Relaxed surfaces of Pd4PbSb3 (P-6m2)

Miller indices refer to the conventional cell with roughly a = 4.1 Å, c = 11.4 Å. A slab's termination, or an adsorbate's site, needn't be the most stable one. Unless it was free, the lattice is the bulk crystal's, which may come from another functional.

A (10-10) slab (3 Pb, 12 Pd and 9 Sb atoms), relaxed in RPBE with the first 14 atoms held:
24
Lattice="4.1827 0 0 0 11.6602 0 0 0 24.0796" pbc="T T F"
Sb 0 2.982 6.144
Sb 0 8.679 6.144
Pd 2.091 1.569 7.235
Pd 2.091 10.091 7.235
Pd 2.091 4.397 7.26
Pd 2.091 7.263 7.26
Pb 0 0 8.32
Sb 0 5.83 8.314
Sb 2.091 2.955 9.582
Sb 2.091 8.705 9.582
Pd 0 1.542 10.79
Pd 0 4.402 10.79
Pd 0 7.258 10.79
Pd 0 10.118 10.79
Pb 2.091 0 11.906
Sb 2.091 5.83 11.897
Sb 0 2.925 13.272
Sb 0 8.736 13.272
Pd 2.091 4.403 14.217
Pd 2.091 7.257 14.217
Pd 2.091 1.465 14.303
Pd 2.091 10.195 14.303
Sb 0 5.83 15.336
Pb 0 0 15.621

A (10-10) slab (3 Pb, 12 Pd and 9 Sb atoms), relaxed in RPBE with the first 14 atoms held:
24
Lattice="4.1827 0 0 0 11.6602 0 0 0 24.0796" pbc="T T F"
Pb 0 0 5.907
Sb 0 5.83 6.182
Pd 2.091 1.473 7.206
Pd 2.091 10.187 7.206
Pd 2.091 4.394 7.287
Pd 2.091 7.266 7.287
Sb 0 2.928 8.287
Sb 0 8.732 8.287
Pb 2.091 0 9.582
Sb 2.091 5.83 9.582
Pd 0 1.542 10.79
Pd 0 4.402 10.79
Pd 0 7.258 10.79
Pd 0 10.118 10.79
Sb 2.091 2.938 11.935
Sb 2.091 8.722 11.935
Sb 0 5.83 13.248
Pb 0 0 13.258
Pd 2.091 1.576 14.301
Pd 2.091 4.393 14.267
Pd 2.091 7.267 14.267
Pd 2.091 10.084 14.301
Sb 0 2.99 15.397
Sb 0 8.671 15.397

A (10-10) slab with OH added as an adsorbate (1 H, 1 O, 6 Pb, 24 Pd and 18 Sb atoms), relaxed in RPBE with the first 28 atoms held:
50
Lattice="8.3655 0 0 0 11.6602 0 0 0 24.0796" pbc="T T F"
Pb 0 0 5.907
Pb 4.183 0 5.907
Sb 0 5.83 6.182
Sb 4.183 5.83 6.182
Pd 2.091 1.473 7.206
Pd 6.274 1.473 7.206
Pd 2.091 10.187 7.206
Pd 6.274 10.187 7.206
Pd 2.091 4.394 7.287
Pd 6.274 4.394 7.287
Pd 2.091 7.266 7.287
Pd 6.274 7.266 7.287
Sb 0 2.928 8.287
Sb 4.183 2.928 8.287
Sb 0 8.732 8.287
Sb 4.183 8.732 8.287
Pb 2.091 0 9.582
Pb 6.274 0 9.582
Sb 2.091 5.83 9.582
Sb 6.274 5.83 9.582
Pd 0 1.542 10.79
Pd 4.183 1.542 10.79
Pd 0 4.402 10.79
Pd 4.183 4.402 10.79
Pd 0 7.258 10.79
Pd 4.183 7.258 10.79
Pd 0 10.118 10.79
Pd 4.183 10.118 10.79
Sb 2.107 2.955 11.933
Sb 6.258 2.956 11.931
Sb 2.087 8.704 11.958
Sb 6.278 8.704 11.957
Sb 4.183 5.85 13.249
Sb 8.364 5.92 13.24
Pb 4.181 11.64 13.225
Pb 8.364 11.643 13.255
Pd 2.152 1.568 14.325
Pd 6.209 1.569 14.32
Pd 2.097 4.419 14.286
Pd 6.268 4.417 14.289
Pd 2.106 7.285 14.329
Pd 6.258 7.285 14.328
Pd 2.097 10.103 14.327
Pd 6.265 10.102 14.326
Sb 8.363 2.959 15.288
Sb 4.181 3.058 15.411
Sb 4.182 8.695 15.441
Sb 8.364 8.688 15.422
O 8.262 2.983 17.309
H 0.794 2.949 17.686

A (10-10) slab with OH added as an adsorbate (1 H, 1 O, 6 Pb, 24 Pd and 18 Sb atoms), relaxed in RPBE with the first 28 atoms held:
50
Lattice="8.3655 0 0 0 11.6602 0 0 0 24.0796" pbc="T T F"
Sb 0 2.982 6.144
Sb 4.183 2.982 6.144
Sb 0 8.679 6.144
Sb 4.183 8.679 6.144
Pd 2.091 1.569 7.235
Pd 6.274 1.569 7.235
Pd 2.091 10.091 7.235
Pd 6.274 10.091 7.235
Pd 2.091 4.397 7.26
Pd 6.274 4.397 7.26
Pd 2.091 7.263 7.26
Pd 6.274 7.263 7.26
Pb 0 0 8.32
Pb 4.183 0 8.32
Sb 0 5.83 8.314
Sb 4.183 5.83 8.314
Sb 2.091 2.955 9.582
Sb 6.274 2.955 9.582
Sb 2.091 8.705 9.582
Sb 6.274 8.705 9.582
Pd 0 1.542 10.79
Pd 4.183 1.542 10.79
Pd 0 4.402 10.79
Pd 4.183 4.402 10.79
Pd 0 7.258 10.79
Pd 4.183 7.258 10.79
Pd 0 10.118 10.79
Pd 4.183 10.118 10.79
Pb 2.086 0 11.948
Pb 6.279 0 11.947
Sb 2.104 5.83 11.887
Sb 6.261 5.83 11.889
Sb 4.185 2.932 13.259
Sb 8.365 2.861 13.276
Sb 4.185 8.738 13.262
Sb 8.365 8.789 13.272
Pd 2.115 4.4 14.23
Pd 6.251 4.401 14.236
Pd 2.123 7.26 14.23
Pd 6.243 7.259 14.236
Pd 2.122 1.477 14.35
Pd 2.106 10.183 14.349
Pd 6.26 10.184 14.35
Pd 6.244 1.476 14.35
Sb 0.002 5.834 15.255
Sb 4.181 5.823 15.377
Pb 0.001 0.012 15.626
Pb 4.183 11.648 15.667
O 8.31 5.832 17.288
H 0.855 5.835 17.631

A (10-10) slab with O2H added as an adsorbate (1 H, 2 O, 6 Pb, 24 Pd and 18 Sb atoms), relaxed in RPBE with the first 28 atoms held:
51
Lattice="8.3655 0 0 0 11.6602 0 0 0 24.0796" pbc="T T F"
Pb 0 0 5.907
Pb 4.183 0 5.907
Sb 0 5.83 6.182
Sb 4.183 5.83 6.182
Pd 2.091 1.473 7.206
Pd 6.274 1.473 7.206
Pd 2.091 10.187 7.206
Pd 6.274 10.187 7.206
Pd 2.091 4.394 7.287
Pd 6.274 4.394 7.287
Pd 2.091 7.266 7.287
Pd 6.274 7.266 7.287
Sb 0 2.928 8.287
Sb 4.183 2.928 8.287
Sb 0 8.732 8.287
Sb 4.183 8.732 8.287
Pb 2.091 0 9.582
Pb 6.274 0 9.582
Sb 2.091 5.83 9.582
Sb 6.274 5.83 9.582
Pd 0 1.542 10.79
Pd 4.183 1.542 10.79
Pd 0 4.402 10.79
Pd 4.183 4.402 10.79
Pd 0 7.258 10.79
Pd 4.183 7.258 10.79
Pd 0 10.118 10.79
Pd 4.183 10.118 10.79
Sb 2.108 2.953 11.937
Sb 6.256 2.953 11.937
Sb 2.086 8.705 11.957
Sb 6.278 8.705 11.955
Sb 4.178 5.845 13.25
Sb 8.362 5.916 13.24
Pb 4.177 11.643 13.225
Pb 8.36 11.645 13.255
Pd 2.15 1.568 14.328
Pd 6.203 1.57 14.328
Pd 2.09 4.418 14.291
Pd 6.267 4.416 14.288
Pd 2.102 7.285 14.328
Pd 6.255 7.285 14.324
Pd 2.094 10.102 14.325
Pd 6.26 10.102 14.323
Sb 8.36 2.959 15.296
Sb 4.176 3.065 15.413
Sb 4.179 8.692 15.439
Sb 8.36 8.687 15.419
O 8.199 3.002 17.37
O 1.168 2.901 17.992
H 1.227 3.786 18.402

A (10-10) slab with O2H added as an adsorbate (1 H, 2 O, 6 Pb, 24 Pd and 18 Sb atoms), relaxed in RPBE with the first 28 atoms held:
51
Lattice="8.3655 0 0 0 11.6602 0 0 0 24.0796" pbc="T T F"
Sb 0 2.982 6.144
Sb 4.183 2.982 6.144
Sb 0 8.679 6.144
Sb 4.183 8.679 6.144
Pd 2.091 1.569 7.235
Pd 6.274 1.569 7.235
Pd 2.091 10.091 7.235
Pd 6.274 10.091 7.235
Pd 2.091 4.397 7.26
Pd 6.274 4.397 7.26
Pd 2.091 7.263 7.26
Pd 6.274 7.263 7.26
Pb 0 0 8.32
Pb 4.183 0 8.32
Sb 0 5.83 8.314
Sb 4.183 5.83 8.314
Sb 2.091 2.955 9.582
Sb 6.274 2.955 9.582
Sb 2.091 8.705 9.582
Sb 6.274 8.705 9.582
Pd 0 1.542 10.79
Pd 4.183 1.542 10.79
Pd 0 4.402 10.79
Pd 4.183 4.402 10.79
Pd 0 7.258 10.79
Pd 4.183 7.258 10.79
Pd 0 10.118 10.79
Pd 4.183 10.118 10.79
Pb 2.087 0.002 11.947
Pb 6.279 0 11.944
Sb 2.104 5.83 11.895
Sb 6.261 5.828 11.894
Sb 0.004 2.869 13.276
Sb 4.188 2.935 13.262
Sb 4.178 8.722 13.259
Sb 8.364 8.789 13.273
Pd 2.12 4.4 14.239
Pd 6.256 4.402 14.243
Pd 2.11 7.259 14.239
Pd 6.247 7.258 14.233
Pd 6.254 1.476 14.345
Pd 2.114 10.184 14.343
Pd 6.248 10.182 14.342
Pd 2.118 1.478 14.351
Sb 0.001 5.829 15.274
Sb 4.183 5.826 15.375
Pb 0 11.655 15.622
Pb 4.185 11.657 15.663
O 8.215 5.841 17.358
O 1.159 6.128 17.98
H 1.344 5.261 18.39

A (10-13) slab (4 Pb, 16 Pd and 12 Sb atoms), relaxed in RPBE with the first 12 atoms held:
32
Lattice="4.1827 0 0 2.0914 15.939 0 0 0 24.5527" pbc="T T F"
Sb 4.183 14.441 10.47
Pd 4.183 0.37 10.56
Sb 2.091 2.252 10.663
Pd 4.183 11.75 11.263
Pb 4.183 5.237 11.795
Pd 2.091 7.189 11.963
Sb 4.183 9.045 12.043
Pd 4.183 2.462 12.51
Sb 2.091 11.972 13.12
Pd 4.183 13.84 13.21
Sb 2.091 15.722 13.313
Pd 2.091 9.281 13.913
Sb 4.183 0.74 7.839
Pd 2.092 2.469 8.037
Sb 4.184 4.482 8.026
Pb 2.093 8.048 8.098
Pd 2.092 14.074 8.828
Sb 2.091 11.433 9.268
Pd 4.184 9.668 9.42
Pd 4.184 6.868 9.557
Pd 2.092 4.839 9.76
Pb 2.091 2.658 14.347
Sb 2.092 6.449 14.528
Pd 4.183 4.542 14.807
Pd 4.183 15.91 15.239
Pd 2.094 11.572 15.735
Sb 4.185 9.777 15.842
Pd 4.183 7.136 16.031
Sb 4.186 13.299 15.959
Pb 4.182 1.035 17.001
Pd 2.091 3.209 17.021
Sb 4.182 4.801 17.507

A (10-13) slab (4 Pb, 16 Pd and 12 Sb atoms), relaxed in RPBE with the first 16 atoms held:
32
Lattice="4.1827 0 0 2.0914 15.939 0 0 0 24.5527" pbc="T T F"
Sb 4.183 0.74 6.589
Pd 2.092 2.469 6.787
Sb 4.184 4.482 6.776
Pb 2.093 8.048 6.848
Pd 2.092 14.074 7.578
Sb 2.091 11.433 8.018
Pd 4.184 9.668 8.17
Pd 4.184 6.868 8.307
Pd 2.092 4.839 8.51
Sb 4.183 14.441 9.22
Pd 4.183 0.37 9.31
Sb 2.091 2.252 9.413
Pd 4.183 11.75 10.013
Pb 4.183 5.237 10.545
Pd 2.091 7.189 10.713
Sb 4.183 9.045 10.793
Pd 4.183 2.468 11.222
Sb 2.092 11.887 11.793
Pd 4.184 13.754 12.049
Sb 2.092 15.694 12.198
Pd 2.09 9.205 12.86
Pb 2.092 2.652 13.068
Sb 2.092 6.413 13.248
Pd 4.183 4.546 13.586
Pd 4.184 15.933 14.046
Pd 2.093 11.644 14.436
Pd 4.184 7.228 14.685
Sb 4.184 9.87 14.711
Sb 4.184 13.339 14.787
Pd 2.092 3.384 15.709
Pb 4.184 1.19 15.773
Sb 4.183 4.956 16.266

A (10-13) slab (4 Pb, 16 Pd and 12 Sb atoms), relaxed in RPBE with the first 16 atoms held:
32
Lattice="4.1827 0 0 2.0914 15.939 0 0 0 24.5527" pbc="T T F"
Sb 4.182 4.801 5.796
Pb 4.182 1.035 6.301
Pd 2.091 3.209 6.281
Pd 4.183 7.136 7.272
Sb 4.186 13.299 7.344
Sb 4.185 9.777 7.461
Pd 2.094 11.572 7.568
Pd 4.183 15.91 8.064
Pd 4.183 4.542 8.495
Sb 2.092 6.449 8.775
Pb 2.091 2.658 8.956
Pd 2.091 9.281 9.39
Sb 2.091 15.722 9.989
Pd 4.183 13.84 10.093
Sb 2.091 11.972 10.183
Pd 4.183 2.462 10.793
Sb 4.182 9.037 11.333
Pb 4.182 5.207 11.387
Pd 2.091 7.25 11.514
Pd 4.183 11.82 12.058
Pd 4.183 0.484 12.744
Sb 2.091 2.284 12.686
Sb 4.185 14.486 12.845
Pd 2.092 4.888 13.468
Pd 4.183 6.923 13.648
Pd 4.184 9.743 13.92
Sb 2.091 11.516 14.044
Pd 2.094 14.166 14.481
Sb 4.183 4.577 15.213
Pb 2.092 8.068 15.157
Pd 2.091 2.576 15.3
Sb 4.183 0.83 15.469

A (10-13) slab with OH added as an adsorbate (1 H, 1 O, 8 Pb, 32 Pd and 24 Sb atoms), relaxed in RPBE with the first 32 atoms held:
66
Lattice="8.3655 0 0 2.0914 15.939 0 0 0 24.5527" pbc="T T F"
Sb 4.182 4.801 5.796
Sb 8.365 4.801 5.796
Pb 4.182 1.035 6.301
Pb 8.365 1.035 6.301
Pd 2.091 3.209 6.281
Pd 6.273 3.209 6.281
Pd 4.183 7.136 7.272
Pd 8.366 7.136 7.272
Sb 4.186 13.299 7.344
Sb 8.368 13.299 7.344
Sb 4.185 9.777 7.461
Sb 8.368 9.777 7.461
Pd 2.094 11.572 7.568
Pd 6.277 11.572 7.568
Pd 4.183 15.91 8.064
Pd 8.366 15.91 8.064
Pd 4.183 4.542 8.495
Pd 8.366 4.542 8.495
Sb 2.092 6.449 8.775
Sb 6.274 6.449 8.775
Pb 2.091 2.658 8.956
Pb 6.274 2.658 8.956
Pd 2.091 9.281 9.39
Pd 6.274 9.281 9.39
Sb 2.091 15.722 9.989
Sb 6.274 15.722 9.989
Pd 4.183 13.84 10.093
Pd 8.365 13.84 10.093
Sb 2.091 11.972 10.183
Sb 6.274 11.972 10.183
Pd 4.183 2.462 10.793
Pd 8.365 2.462 10.793
Pb 4.178 5.217 11.347
Sb 4.183 9.036 11.333
Pb 8.36 5.227 11.377
Sb 8.366 9.031 11.369
Pd 6.267 7.248 11.521
Pd 2.096 7.253 11.523
Pd 4.186 11.82 12.06
Pd 8.357 11.819 12.054
Pd 8.355 0.486 12.733
Sb 2.064 2.294 12.671
Sb 6.295 2.303 12.666
Pd 4.179 0.546 12.822
Sb 4.165 14.505 12.823
Sb 8.351 14.5 12.828
Pd 2.02 4.899 13.484
Pd 6.337 4.904 13.493
Pd 4.174 6.884 13.639
Pd 8.368 6.947 13.66
Pd 4.162 9.728 13.918
Pd 8.378 9.757 13.948
Sb 2.089 11.531 14.005
Sb 6.269 11.489 14.033
Pd 6.251 14.138 14.44
Pd 2.079 14.175 14.464
Sb 4.174 4.562 15.142
Pb 6.254 8.06 15.144
Pb 2.103 8.052 15.173
Pd 2.15 2.559 15.306
Pd 6.172 2.553 15.301
Sb 8.362 4.55 15.253
Sb 8.345 0.869 15.449
Sb 4.161 0.733 15.554
O 4.174 5.481 16.973
H 4.177 4.798 17.668

A (10-13) slab with OH added as an adsorbate (1 H, 1 O, 8 Pb, 32 Pd and 24 Sb atoms), relaxed in RPBE with the first 32 atoms held:
66
Lattice="8.3655 0 0 2.0914 15.939 0 0 0 24.5527" pbc="T T F"
Sb 4.183 0.74 6.589
Sb 8.366 0.74 6.589
Pd 2.092 2.469 6.787
Pd 6.274 2.469 6.787
Sb 4.184 4.482 6.776
Sb 8.366 4.482 6.776
Pb 2.093 8.048 6.848
Pb 6.275 8.048 6.848
Pd 2.092 14.074 7.578
Pd 6.274 14.074 7.578
Sb 2.091 11.433 8.018
Sb 6.274 11.433 8.018
Pd 4.184 9.668 8.17
Pd 8.366 9.668 8.17
Pd 4.184 6.868 8.307
Pd 8.367 6.868 8.307
Pd 2.092 4.839 8.51
Pd 6.275 4.839 8.51
Sb 4.183 14.441 9.22
Sb 8.365 14.441 9.22
Pd 4.183 0.37 9.31
Pd 8.365 0.37 9.31
Sb 2.091 2.252 9.413
Sb 6.274 2.252 9.413
Pd 4.183 11.75 10.013
Pd 8.365 11.75 10.013
Pb 4.183 5.237 10.545
Pb 8.365 5.237 10.545
Pd 2.091 7.189 10.713
Pd 6.274 7.189 10.713
Sb 4.183 9.045 10.793
Sb 8.365 9.045 10.793
Pd 8.367 2.442 11.233
Pd 4.178 2.444 11.296
Sb 6.247 11.846 11.792
Sb 2.122 11.851 11.805
Pd 4.19 13.723 12.039
Sb 2.072 15.634 12.107
Sb 6.285 15.644 12.146
Pd 8.361 13.648 12.165
Pd 2.483 9.21 12.98
Pd 5.875 9.206 12.974
Pb 2.028 2.679 13.187
Pb 6.338 2.704 13.176
Pd 8.365 7.706 13.177
Sb 2.252 6.376 13.268
Sb 6.118 6.368 13.266
Pd 8.373 4.742 13.423
Pd 4.178 4.483 13.752
Pd 4.12 15.915 13.949
Pd 6.319 0.002 13.959
Pd 2.051 11.703 14.482
Pd 6.328 11.692 14.462
Sb 8.379 9.911 14.601
Pd 4.19 7.285 14.819
Sb 4.197 13.34 14.771
Sb 8.366 13.41 14.915
Sb 4.182 9.964 15.015
Pb 4.158 0.682 15.762
Pb 8.377 0.84 15.948
Pd 5.79 3.023 15.891
Pd 2.561 3.05 15.905
Sb 8.353 4.006 16.04
Sb 4.197 5.063 16.425
H 8.35 8.319 16.547
O 8.385 9.292 16.523

A (10-13) slab with O2H added as an adsorbate (1 H, 2 O, 8 Pb, 32 Pd and 24 Sb atoms), relaxed in RPBE with the first 32 atoms held:
67
Lattice="8.3655 0 0 2.0914 15.939 0 0 0 24.5527" pbc="T T F"
Sb 4.182 4.801 5.796
Sb 8.365 4.801 5.796
Pb 4.182 1.035 6.301
Pb 8.365 1.035 6.301
Pd 2.091 3.209 6.281
Pd 6.273 3.209 6.281
Pd 4.183 7.136 7.272
Pd 8.366 7.136 7.272
Sb 4.186 13.299 7.344
Sb 8.368 13.299 7.344
Sb 4.185 9.777 7.461
Sb 8.368 9.777 7.461
Pd 2.094 11.572 7.568
Pd 6.277 11.572 7.568
Pd 4.183 15.91 8.064
Pd 8.366 15.91 8.064
Pd 4.183 4.542 8.495
Pd 8.366 4.542 8.495
Sb 2.092 6.449 8.775
Sb 6.274 6.449 8.775
Pb 2.091 2.658 8.956
Pb 6.274 2.658 8.956
Pd 2.091 9.281 9.39
Pd 6.274 9.281 9.39
Sb 2.091 15.722 9.989
Sb 6.274 15.722 9.989
Pd 4.183 13.84 10.093
Pd 8.365 13.84 10.093
Sb 2.091 11.972 10.183
Sb 6.274 11.972 10.183
Pd 4.183 2.462 10.793
Pd 8.365 2.462 10.793
Sb 4.182 9.031 11.319
Pb 4.18 5.218 11.355
Pb 8.371 5.226 11.383
Sb 8.369 9.027 11.354
Pd 2.102 7.251 11.54
Pd 6.267 7.251 11.533
Pd 4.182 11.806 12.048
Pd 8.36 11.816 12.053
Pd 8.369 0.472 12.728
Sb 2.066 2.297 12.663
Sb 6.294 2.272 12.672
Pd 4.164 0.526 12.801
Sb 4.158 14.48 12.835
Sb 8.345 14.497 12.822
Pd 2.037 4.89 13.512
Pd 6.335 4.877 13.469
Pd 4.189 6.86 13.672
Pd 8.358 6.924 13.675
Pd 4.177 9.713 13.905
Pd 8.347 9.742 13.932
Sb 2.085 11.509 13.997
Sb 6.263 11.491 14.022
Pd 6.255 14.137 14.445
Pd 2.059 14.151 14.459
Sb 4.179 4.516 15.15
Pb 2.109 8.057 15.145
Pb 6.258 8.061 15.163
Pd 2.09 2.528 15.292
Pd 6.175 2.55 15.306
Sb 8.348 4.543 15.251
Sb 4.146 0.742 15.535
Sb 8.309 0.83 15.452
O 4.289 5.133 17.162
O 3.39 6.258 17.495
H 2.713 5.782 18.016

A (10-13) slab with O2H added as an adsorbate (1 H, 2 O, 8 Pb, 32 Pd and 24 Sb atoms), relaxed in RPBE with the first 32 atoms held:
67
Lattice="8.3655 0 0 2.0914 15.939 0 0 0 24.5527" pbc="T T F"
Sb 4.182 4.801 5.796
Sb 8.365 4.801 5.796
Pb 4.182 1.035 6.301
Pb 8.365 1.035 6.301
Pd 2.091 3.209 6.281
Pd 6.273 3.209 6.281
Pd 4.183 7.136 7.272
Pd 8.366 7.136 7.272
Sb 4.186 13.299 7.344
Sb 8.368 13.299 7.344
Sb 4.185 9.777 7.461
Sb 8.368 9.777 7.461
Pd 2.094 11.572 7.568
Pd 6.277 11.572 7.568
Pd 4.183 15.91 8.064
Pd 8.366 15.91 8.064
Pd 4.183 4.542 8.495
Pd 8.366 4.542 8.495
Sb 2.092 6.449 8.775
Sb 6.274 6.449 8.775
Pb 2.091 2.658 8.956
Pb 6.274 2.658 8.956
Pd 2.091 9.281 9.39
Pd 6.274 9.281 9.39
Sb 2.091 15.722 9.989
Sb 6.274 15.722 9.989
Pd 4.183 13.84 10.093
Pd 8.365 13.84 10.093
Sb 2.091 11.972 10.183
Sb 6.274 11.972 10.183
Pd 4.183 2.462 10.793
Pd 8.365 2.462 10.793
Pb 4.176 5.216 11.349
Sb 4.183 9.034 11.326
Pb 8.361 5.229 11.373
Sb 8.366 9.029 11.355
Pd 2.095 7.256 11.533
Pd 6.269 7.25 11.527
Pd 4.188 11.813 12.057
Pd 8.355 11.81 12.05
Pd 8.354 0.474 12.728
Sb 2.064 2.278 12.678
Sb 6.294 2.289 12.67
Pd 4.18 0.532 12.81
Sb 4.163 14.496 12.821
Sb 8.352 14.488 12.829
Pd 2.021 4.881 13.477
Pd 6.334 4.885 13.479
Pd 4.179 6.871 13.646
Pd 8.368 6.924 13.676
Pd 4.159 9.714 13.911
Pd 8.38 9.736 13.937
Sb 2.088 11.514 14.003
Sb 6.271 11.47 14.031
Pd 6.249 14.122 14.431
Pd 2.08 14.158 14.461
Sb 4.171 4.544 15.13
Pb 6.251 8.054 15.15
Sb 8.356 4.54 15.249
Pb 2.111 8.031 15.184
Pd 2.138 2.544 15.312
Pd 6.179 2.538 15.306
Sb 8.344 0.849 15.446
Sb 4.159 0.716 15.541
O 4.15 5.647 16.917
O 3.963 4.768 18.097
H 4.869 4.778 18.465

A (10-13) slab with O2H added as an adsorbate (1 H, 2 O, 8 Pb, 32 Pd and 24 Sb atoms), relaxed in RPBE with the first 32 atoms held:
67
Lattice="8.3655 0 0 2.0914 15.939 0 0 0 24.5527" pbc="T T F"
Sb 4.183 0.74 6.589
Sb 8.366 0.74 6.589
Pd 2.092 2.469 6.787
Pd 6.274 2.469 6.787
Sb 4.184 4.482 6.776
Sb 8.366 4.482 6.776
Pb 2.093 8.048 6.848
Pb 6.275 8.048 6.848
Pd 2.092 14.074 7.578
Pd 6.274 14.074 7.578
Sb 2.091 11.433 8.018
Sb 6.274 11.433 8.018
Pd 4.184 9.668 8.17
Pd 8.366 9.668 8.17
Pd 4.184 6.868 8.307
Pd 8.367 6.868 8.307
Pd 2.092 4.839 8.51
Pd 6.275 4.839 8.51
Sb 4.183 14.441 9.22
Sb 8.365 14.441 9.22
Pd 4.183 0.37 9.31
Pd 8.365 0.37 9.31
Sb 2.091 2.252 9.413
Sb 6.274 2.252 9.413
Pd 4.183 11.75 10.013
Pd 8.365 11.75 10.013
Pb 4.183 5.237 10.545
Pb 8.365 5.237 10.545
Pd 2.091 7.189 10.713
Pd 6.274 7.189 10.713
Sb 4.183 9.045 10.793
Sb 8.365 9.045 10.793
Pd 4.058 2.456 11.269
Pd 8.488 2.452 11.278
Sb 2.092 11.857 11.768
Sb 6.274 11.972 11.836
Pd 4.129 13.752 12.008
Pd 8.435 13.806 11.956
Sb 6.217 15.639 12.102
Sb 2.125 15.705 12.201
Pd 6.225 9.287 12.78
Pd 2.122 9.164 12.883
Pb 6.27 2.542 12.969
Sb 2.112 6.397 13.232
Sb 6.342 6.514 13.306
Pb 2.101 2.636 13.396
Pd 4.35 4.533 13.471
Pd 8.242 4.488 13.534
Pd 8.266 15.845 13.962
Pd 4.221 15.839 14.084
Pd 2.038 11.585 14.427
Pd 6.337 11.571 14.531
Sb 8.35 9.708 14.647
Pd 4.181 7.142 14.727
Sb 4.189 9.803 14.72
Sb 4.188 13.218 14.739
Pd 8.475 7.071 14.834
Sb 8.4 13.341 14.861
Pd 2.143 4.693 15.338
Pd 6.363 2.769 15.67
Pb 4.169 0.95 15.8
Pb 8.225 0.491 15.904
Sb 4.653 4.844 16.211
Sb 8.029 4.805 16.299
O 9.144 14.299 16.739
H 2.145 13.03 17.228
O 9.826 13.488 17.767
